Relaxed structures: Pm-3m SrHg(100) on Fm-3m TaN(100)

5 cells of SrHg(100) on 8 of TaN(100), with [02-1] along [001]; the film is strained by −0.6% and −0.6% in the plane and +0.5% along its normal. The learned potential PET-MAD placed the film on the substrate, for up to three pairs of terminations. DFT then relaxed up to 6 Å on each side of the interface, with the rest of the substrate held and the rest of the film rigid, and the same atoms of each slab alone.

The interface (15 Hg, 48 N, 15 Sr and 48 Ta atoms), relaxed in r2SCAN+rVV10:
126
Lattice="6.2063 6.2063 0 -6.2063 6.2063 0 0 0 38.4" pbc="T T F"
N -0.277 3.003 7.239
N 2.826 3.003 7.239
N -3.381 6.106 7.239
N -0.277 6.106 7.239
N 2.826 6.106 7.239
N 5.929 6.106 7.239
N -0.277 9.209 7.239
N 2.826 9.209 7.239
Ta 1.272 1.448 7.6
Ta -1.831 4.551 7.6
Ta 1.272 4.551 7.6
Ta 4.376 4.551 7.6
Ta -1.831 7.654 7.6
Ta 1.272 7.654 7.6
Ta 4.376 7.654 7.6
Ta 1.272 10.757 7.6
Ta -0.238 3.025 9.526
Ta 2.865 3.025 9.526
Ta -3.341 6.128 9.526
Ta -0.238 6.128 9.526
Ta 2.865 6.128 9.526
Ta 5.969 6.128 9.526
Ta -0.238 9.231 9.526
Ta 2.865 9.231 9.526
N 1.314 1.476 9.777
N -1.789 4.58 9.777
N 1.314 4.58 9.777
N 4.418 4.579 9.777
N -1.789 7.683 9.777
N 1.314 7.683 9.777
N 4.418 7.683 9.777
N 1.314 10.786 9.777
N -0.301 3.011 11.78
N 2.802 3.011 11.78
N -3.404 6.114 11.78
N -0.301 6.114 11.78
N 2.802 6.114 11.78
N 5.905 6.114 11.78
N -0.301 9.217 11.78
N 2.802 9.217 11.78
Ta 1.259 1.462 11.992
Ta -1.844 4.565 11.992
Ta 1.259 4.565 11.992
Ta 4.362 4.565 11.992
Ta -1.844 7.668 11.992
Ta 1.259 7.668 11.992
Ta 4.362 7.668 11.992
Ta 1.259 10.771 11.992
Ta 0.007 6.179 13.944
Ta 0 2.995 13.957
Ta -3.115 6.098 13.957
Ta 3.082 6.102 13.962
Ta -3.108 9.246 13.963
Ta -0.001 9.213 13.957
Ta 3.088 9.257 13.959
Ta -0.001 12.389 13.951
N -1.535 4.581 14.201
N 1.514 4.572 14.233
N -1.583 7.68 14.234
N 4.602 7.675 14.232
N -1.55 10.787 14.221
N 1.501 10.794 14.239
N -4.641 7.678 14.273
N 1.553 7.693 14.274
N -0.069 2.954 16.198
N -3.178 6.08 16.222
N -0.014 6.193 16.216
N 6.144 6.17 16.24
N 3.046 9.29 16.208
N 3.01 6.06 16.257
N -0.106 9.202 16.286
N -3.116 9.266 16.293
Ta -1.552 4.619 16.377
Ta 1.43 4.559 16.439
Ta 4.561 7.64 16.431
Ta -1.569 10.818 16.444
Ta -1.648 7.641 16.453
Ta -4.677 7.684 16.478
Ta 1.518 7.691 16.479
Ta 1.411 10.771 16.459
Ta -0.07 3.075 18.309
Ta 3.113 9.185 18.311
Ta -0.09 6.043 18.369
Ta -3.216 6.138 18.359
Ta -6.101 6.181 18.417
Ta 3.113 6.309 18.429
Ta 2.889 3.035 18.474
Ta 0.089 9.104 18.467
N -1.579 10.785 18.569
N -1.645 4.576 18.662
N -1.631 7.689 18.689
N -1.505 1.505 18.779
N 1.499 4.644 18.759
N 1.553 10.727 18.779
N 1.468 1.517 18.945
N 1.545 7.638 18.907
Sr -1.376 10.912 21.21
Sr 1.386 5.972 21.338
Sr -2.163 7.392 21.293
Sr 2.313 10.047 21.335
Sr 0.044 2.003 21.351
Hg -1.143 4.721 23.203
Hg 2.473 3.453 23.255
Hg 3.711 7.331 23.289
Hg 0.125 8.54 23.296
Hg -4.915 6.056 23.426
Sr 0.037 2.308 25.326
Sr 1.289 6.016 25.287
Sr -2.402 7.251 25.276
Sr 2.556 9.764 25.319
Sr -1.212 10.997 25.254
Hg 2.539 3.545 27.369
Hg -1.185 4.786 27.369
Hg -4.909 6.027 27.369
Hg 3.78 7.269 27.369
Hg 0.056 8.51 27.369
Sr 0.055 2.298 29.322
Sr 1.296 6.022 29.322
Sr -2.428 7.263 29.322
Sr 2.538 9.746 29.322
Sr -1.186 10.987 29.322
Hg 2.539 3.533 31.215
Hg -1.185 4.774 31.215
Hg -4.909 6.015 31.215
Hg 3.78 7.256 31.215
Hg 0.056 8.498 31.215

The strained slab of Pm-3m SrHg(100) alone (15 Hg and 15 Sr atoms), relaxed in r2SCAN+rVV10:
30
Lattice="6.2063 6.2063 0 -6.2063 6.2063 0 0 0 23.04" pbc="T T F"
Sr -0.148 2.919 6.654
Sr -3.872 4.161 6.654
Sr 4.816 5.402 6.654
Sr 1.093 6.643 6.654
Sr -2.631 7.885 6.654
Hg 2.334 4.161 8.496
Hg -1.39 5.402 8.496
Hg -5.114 6.644 8.496
Hg 3.575 7.885 8.496
Hg -0.149 9.126 8.496
Sr -0.149 2.92 10.515
Sr -3.873 4.161 10.515
Sr 4.816 5.402 10.515
Sr 1.092 6.644 10.515
Sr -2.632 7.885 10.515
Hg 2.332 4.162 12.535
Hg -1.392 5.403 12.535
Hg -5.115 6.644 12.535
Hg 3.573 7.885 12.535
Hg -0.15 9.127 12.535
Sr -0.152 2.915 14.488
Sr -3.876 4.156 14.488
Sr 4.813 5.397 14.488
Sr 1.089 6.639 14.488
Sr -2.634 7.88 14.488
Hg 2.332 4.149 16.381
Hg -1.392 5.391 16.381
Hg -5.115 6.632 16.381
Hg 3.573 7.873 16.381
Hg -0.15 9.114 16.381

The interface (15 Hg, 48 N, 15 Sr and 48 Ta atoms), relaxed in r2SCAN+rVV10:
126
Lattice="6.2063 6.2063 0 -6.2063 6.2063 0 0 0 38.4" pbc="T T F"
N -0.277 3.003 7.388
N 2.826 3.003 7.388
N -3.381 6.106 7.388
N -0.277 6.106 7.388
N 2.826 6.106 7.388
N 5.929 6.106 7.388
N -0.277 9.209 7.388
N 2.826 9.209 7.388
Ta 1.272 1.448 7.75
Ta -1.831 4.551 7.75
Ta 1.272 4.551 7.75
Ta 4.376 4.551 7.75
Ta -1.831 7.654 7.75
Ta 1.272 7.654 7.75
Ta 4.376 7.654 7.75
Ta 1.272 10.757 7.75
Ta -0.238 3.025 9.675
Ta 2.865 3.025 9.675
Ta -3.341 6.128 9.675
Ta -0.238 6.128 9.675
Ta 2.865 6.128 9.675
Ta 5.969 6.128 9.675
Ta -0.238 9.231 9.675
Ta 2.865 9.231 9.675
N 1.314 1.476 9.926
N -1.789 4.58 9.926
N 1.314 4.58 9.926
N 4.418 4.579 9.926
N -1.789 7.683 9.926
N 1.314 7.683 9.926
N 4.418 7.683 9.926
N 1.314 10.786 9.926
N -0.301 3.011 11.93
N 2.802 3.011 11.93
N -3.404 6.114 11.93
N -0.301 6.114 11.93
N 2.802 6.114 11.93
N 5.905 6.114 11.93
N -0.301 9.217 11.93
N 2.802 9.217 11.93
Ta 1.259 1.462 12.141
Ta -1.844 4.565 12.141
Ta 1.259 4.565 12.141
Ta 4.362 4.565 12.141
Ta -1.844 7.668 12.141
Ta 1.259 7.668 12.141
Ta 4.362 7.668 12.141
Ta 1.259 10.771 12.141
Ta -0.053 3.082 14.112
Ta -0.04 6.064 14.122
Ta 3.1 6.145 14.12
Ta -3.097 6.169 14.122
Ta -3.108 9.214 14.113
Ta 3.099 9.211 14.107
Ta -0.03 9.303 14.121
Ta -0.061 12.292 14.128
N 1.468 1.478 14.284
N -1.524 7.694 14.345
N 1.47 7.675 14.284
N 1.567 10.808 14.348
N -1.631 4.58 14.43
N 1.556 4.571 14.377
N 4.58 4.579 14.44
N 4.648 7.682 14.397
N -0.159 3.04 16.374
N -0.053 6.121 16.401
N -3.243 6.154 16.412
N 2.956 6.162 16.436
Ta 1.391 7.784 16.449
N -3.161 9.198 16.397
N 3.043 9.206 16.42
N -0.188 9.261 16.366
N -0.052 12.309 16.402
Ta 1.395 1.555 16.454
Ta 1.428 4.49 16.547
Ta -1.615 7.668 16.523
Ta 1.43 10.687 16.503
Ta -1.661 4.587 16.643
Ta 4.595 7.678 16.606
Ta 4.529 4.595 16.661
N 1.462 1.479 18.485
N 1.449 7.691 18.477
Ta -3.062 3.132 18.642
Ta -0.182 3.134 18.629
Ta 3.07 3.124 18.602
Ta -3.079 6.017 18.614
Ta -0.201 6.028 18.618
Ta 3.075 6.056 18.621
Ta 5.979 6.15 18.61
Ta -0.124 9.336 18.582
N -1.616 7.699 18.711
N 1.462 10.854 18.677
N 1.457 4.575 18.768
N 4.494 7.7 18.857
N 4.573 4.589 19.035
N -1.631 4.586 19.362
Hg 1.172 6.221 21.237
Hg -3.091 7.463 21.232
Hg 1.748 9.36 21.247
Hg 0.008 1.859 21.276
Hg -1.44 10.819 21.519
Sr -1.598 4.629 22.084
Sr 2.088 3.6 23.145
Sr 3.561 7.219 23.121
Sr -5.173 5.762 23.227
Sr -0.475 8.259 23.231
Hg -0.296 2.239 25.077
Hg 0.916 5.926 25.129
Hg -2.842 7.125 25.145
Hg 2.23 9.575 25.1
Hg 4.641 4.663 25.199
Sr 2.169 3.421 27.133
Sr -1.555 4.662 27.133
Sr -5.279 5.904 27.133
Sr 3.41 7.145 27.133
Sr -0.314 8.386 27.133
Hg -0.314 2.181 29.168
Hg 4.651 4.663 29.168
Hg 0.927 5.905 29.168
Hg -2.796 7.146 29.168
Hg 2.169 9.629 29.168
Sr 2.168 3.418 31.039
Sr -1.555 4.659 31.039
Sr -5.279 5.901 31.039
Sr 3.41 7.142 31.039
Sr -0.314 8.383 31.039

The strained slab of Pm-3m SrHg(100) alone (15 Hg and 15 Sr atoms), relaxed in r2SCAN+rVV10:
30
Lattice="6.2063 6.2063 0 -6.2063 6.2063 0 0 0 23.04" pbc="T T F"
Hg -0.012 2.606 6.596
Hg -3.736 3.847 6.596
Hg 4.953 5.089 6.596
Hg 1.229 6.33 6.596
Hg -2.495 7.571 6.596
Sr 2.47 3.848 8.446
Sr -1.254 5.09 8.446
Sr -4.977 6.331 8.446
Sr 3.711 7.572 8.446
Sr -0.012 8.813 8.446
Hg -0.013 2.608 10.486
Hg -3.736 3.849 10.486
Hg 4.952 5.09 10.486
Hg 1.229 6.331 10.486
Hg -2.495 7.573 10.486
Sr 2.47 3.849 12.477
Sr -1.254 5.091 12.477
Sr -4.978 6.332 12.477
Sr 3.711 7.573 12.477
Sr -0.013 8.815 12.477
Hg -0.013 2.609 14.512
Hg -3.737 3.851 14.512
Hg 4.952 5.092 14.512
Hg 1.228 6.333 14.512
Hg -2.495 7.574 14.512
Sr 2.47 3.847 16.383
Sr -1.254 5.088 16.383
Sr -4.978 6.329 16.383
Sr 3.711 7.57 16.383
Sr -0.013 8.812 16.383
